Relaxed surfaces of Gd3TaN2O4 (Cmc21)

Miller indices refer to the conventional cell with roughly a = 9.1 Å, b = 11.5 Å, c = 5.6 Å. A slab's termination, or an adsorbate's site, needn't be the most stable one. Unless it was free, the lattice is the bulk crystal's, which may come from another functional.

A (110) slab (12 Gd, 8 N, 16 O and 4 Ta atoms), relaxed in r2SCAN:
40
Lattice="5.598 0 0 0 7.3537 0 0 0 28.9889" pbc="T T F"
N 1.705 2.929 7.905
O 1.532 6.186 8.026
Gd 2.469 0.84 8.17
Ta 2.354 4.563 8.625
N 4.196 4.691 9.026
Gd 5.447 2.779 9.496
O 4.119 0.853 9.557
O 1.278 0.937 9.97
Gd 5.515 6.395 10.159
O 1.401 4.432 10.304
O 4.297 2.964 11.515
Gd 2.744 0.88 11.688
O 4.118 6.364 11.969
O 1.31 6.521 12.144
Gd 2.634 4.679 12.326
N 1.575 2.579 12.918
Ta 5.268 2.686 13.12
O 4.296 1.192 13.789
Gd 5.44 6.447 13.855
N 4.643 4.094 14.19
N 1.844 4.995 14.8
Gd 2.641 2.642 15.133
O 1.497 0.543 15.2
Ta 2.469 6.403 15.869
N 4.374 6.51 16.071
Gd 5.433 4.41 16.661
O 4.109 2.569 16.845
O 1.32 2.726 17.02
Gd 5.543 0.856 17.3
O 1.498 6.125 17.474
O 4.201 4.657 18.685
Gd 2.717 2.694 18.83
O 4.077 0.799 19.019
O 1.321 0.882 19.432
Gd 2.649 6.311 19.492
N 1.398 4.398 19.964
Ta 5.154 4.526 20.363
Gd 5.268 0.895 20.819
O 4.332 2.904 20.963
N 4.504 6.16 21.084

A (100) slab (18 Gd, 12 N, 24 O and 6 Ta atoms), relaxed in r2SCAN:
60
Lattice="5.598 0 0 0 11.5618 0 0 0 30.6547" pbc="T T F"
O 3.152 1.076 8.762
O 0.353 10.484 8.762
Gd 5.305 1.077 9.257
Gd 2.507 10.483 9.257
O 1.175 3.069 9.4
O 3.974 8.491 9.4
Ta 2.498 2.085 10.43
Ta 5.297 9.475 10.43
N 4.343 2.504 10.886
N 1.544 9.056 10.886
N 1.634 0.472 10.954
N 4.433 11.088 10.953
Gd 0.137 4.293 11.052
Gd 2.936 7.267 11.052
O 1.619 3.042 12.077
O 4.418 8.518 12.077
O 4.242 5.666 12.163
O 1.443 5.895 12.163
Gd 5.507 1.109 12.548
Gd 2.708 10.451 12.548
Gd 2.766 4.56 13.547
Gd 5.565 7.001 13.547
O 1.388 0.112 13.936
O 4.441 2.777 13.851
O 1.642 8.783 13.851
O 4.187 11.448 13.936
Gd 2.837 1.155 15.327
N 1.706 3.29 15.327
Ta 5.394 3.508 15.327
N 4.789 5.271 15.327
N 1.99 6.289 15.327
Ta 2.595 8.052 15.327
N 4.505 8.27 15.327
Gd 0.038 10.405 15.327
O 1.388 0.112 16.719
O 4.187 11.448 16.719
O 4.441 2.777 16.804
O 1.642 8.783 16.804
Gd 2.766 4.56 17.108
Gd 5.565 7.001 17.108
Gd 5.507 1.109 18.107
Gd 2.708 10.451 18.107
O 4.242 5.666 18.492
O 1.443 5.895 18.492
O 1.619 3.042 18.578
O 4.418 8.518 18.578
Gd 0.137 4.293 19.603
Gd 2.936 7.267 19.603
N 1.634 0.472 19.701
N 4.433 11.088 19.701
N 4.343 2.504 19.768
N 1.544 9.056 19.769
Ta 2.498 2.085 20.225
Ta 5.297 9.475 20.225
O 1.175 3.069 21.255
O 3.974 8.491 21.255
Gd 5.305 1.077 21.398
Gd 2.507 10.483 21.398
O 3.152 1.076 21.893
O 0.353 10.484 21.893

A (221) slab (24 Gd, 16 N, 32 O and 8 Ta atoms), relaxed in r2SCAN with the first 34 atoms held:
80
Lattice="7.3537 0 0 1.7353 13.2821 0 0 0 28.327" pbc="T T F"
O 8.286 12.658 12.144
N 4.11 3.243 12.222
O 1.224 2.752 12.404
Gd 4.699 0.653 12.602
O 7.865 5.928 12.631
Ta 6.368 7.099 12.578
O 2.538 8.99 12.69
Gd 6.505 3.777 12.911
Gd 8.186 10.475 13.037
N 4.979 5.97 13.152
Gd 0.903 0.316 13.346
Gd 2.584 6.819 13.347
Ta 2.721 3.197 13.489
N 6.518 8.768 13.503
Gd 4.39 9.942 13.656
O 6.066 11.878 13.714
O 6.361 1.655 13.776
O 2.728 11.429 14.07
O 3.023 1.521 14.333
N 2.571 4.739 14.613
O 6.551 4.095 15.156
N 4.11 7.961 15.234
O 1.224 7.471 15.416
Gd 4.699 5.372 15.614
O 7.865 10.647 15.642
Ta 6.368 11.818 15.59
O 0.803 0.426 15.702
Gd 6.505 8.495 15.923
Gd 6.451 1.912 16.049
N 4.979 10.688 16.164
Gd 0.903 5.035 16.358
Gd 2.584 11.538 16.359
N 4.783 0.205 16.515
Ta 2.721 7.916 16.501
O 5.494 3.079 8.017
O 8.305 7.893 9.315
O 0.535 1.374 9.423
N 6.137 11.554 9.38
Ta 6.31 2.539 9.506
O 2.897 11.277 9.463
O 2.532 4.245 9.811
Gd 6.592 9.27 9.763
Gd 8.231 12.563 9.94
Gd 0.94 5.736 10.148
Gd 2.595 2.055 10.274
Ta 4.518 11.725 10.349
N 5.094 1.309 10.359
Gd 2.583 8.947 10.428
N 6.53 4.204 10.562
Gd 4.383 5.125 10.702
O 5.9 7.272 10.743
O 8.148 10.174 10.869
O 2.797 6.729 11.107
O 4.692 10.023 11.248
N 4.304 13.25 11.529
Gd 2.659 1.393 16.68
O 4.3 3.407 16.736
O 6.421 6.349 16.828
O 0.964 2.868 17.074
O 2.923 6.226 17.357
N 2.574 9.41 17.655
O 8.607 12.15 18.239
O 6.3 8.727 18.26
N 4.133 12.722 18.279
O 6.042 2.23 18.594
Ta 4.555 3.414 18.625
Gd 4.722 10.34 18.639
Gd 4.89 0.035 18.899
O 0.825 5.034 18.953
Gd 6.497 6.576 19.041
N 3.16 2.271 19.077
Gd 8.246 9.796 19.295
Gd 0.869 2.69 19.354
N 4.665 5.168 19.498
Gd 2.549 6.185 19.548
Ta 2.642 12.562 19.494
O 6.48 11.23 19.603
O 8.349 7.667 19.989
O 2.869 10.781 20.214
N 0.346 0.8 20.383

A (310) slab (24 Gd, 16 N, 32 O and 8 Ta atoms), relaxed in r2SCAN with the first 26 atoms held:
80
Lattice="5.598 0 0 0 17.9284 0 0 0 27.1633" pbc="T T F"
Gd 2.605 0.475 11.636
Gd 5.52 12.378 11.825
Gd 2.605 6.352 12.014
Gd 5.404 2.697 12.218
Gd 2.721 14.599 12.407
Gd 5.404 8.574 12.596
O 1.469 10.506 12.839
N 1.533 16.652 12.945
O 1.469 4.5 12.955
Ta 5.227 16.837 12.994
N 4.583 0.618 13.442
O 4.081 13.003 13.491
O 4.081 6.996 13.611
O 1.282 13.237 13.552
N 1.784 1.687 13.722
O 1.282 7.23 13.673
Ta 2.428 3.396 14.17
N 4.332 3.581 14.218
O 4.268 15.733 14.209
O 4.268 9.727 14.324
Gd 2.605 11.659 14.567
Gd 5.52 5.633 14.756
Gd 2.605 17.536 14.945
Gd 5.404 13.881 15.149
Gd 2.721 7.855 15.338
Gd 5.404 1.83 15.528
O 1.486 0.362 7.468
N 1.694 15.004 8.169
Ta 2.342 16.816 8.276
O 0.256 7.366 8.415
O 3.874 5.262 8.506
N 4.188 17.042 8.6
O 3.082 9.467 8.849
Gd 2.417 7.324 8.881
Gd 5.567 0.878 9.037
Gd 2.374 13.124 9.208
Gd 5.149 9.327 9.427
Ta 5.198 5.963 9.742
Gd 5.395 15.385 9.656
Gd 2.81 3.685 9.776
O 1.364 17.207 9.932
O 1.209 11.282 10.008
N 1.439 5.435 10.099
O 4.052 13.682 10.443
O 4.088 1.82 10.544
O 1.286 2.039 10.586
N 4.344 7.398 10.658
O 1.244 13.984 10.826
N 1.586 8.356 10.94
O 4.289 4.598 11.103
Ta 2.346 10.084 11.094
N 4.235 10.358 11.326
O 4.256 16.428 11.423
O 1.457 3.804 15.74
N 1.435 9.874 15.838
Ta 5.145 10.149 16.071
O 1.491 15.636 16.061
N 4.384 11.878 16.224
O 4.042 6.249 16.337
N 1.547 12.836 16.505
O 4.085 0.266 16.577
O 1.289 0.485 16.619
O 1.253 6.55 16.72
N 4.24 14.798 17.064
O 4.162 3.025 17.232
O 4.007 8.951 17.157
Ta 2.4 14.27 17.422
Gd 0.012 16.548 17.388
Gd 2.596 4.847 17.508
Gd 2.352 10.906 17.736
Gd 5.173 7.108 17.955
Gd 2.768 1.425 18.126
O 0.284 10.766 18.313
Gd 5.217 12.909 18.282
N 1.388 3.189 18.562
O 3.056 12.866 18.749
O 1.076 14.971 18.657
Ta 5.14 3.416 18.887
N 4.493 5.229 18.994
O 4.284 1.942 19.696
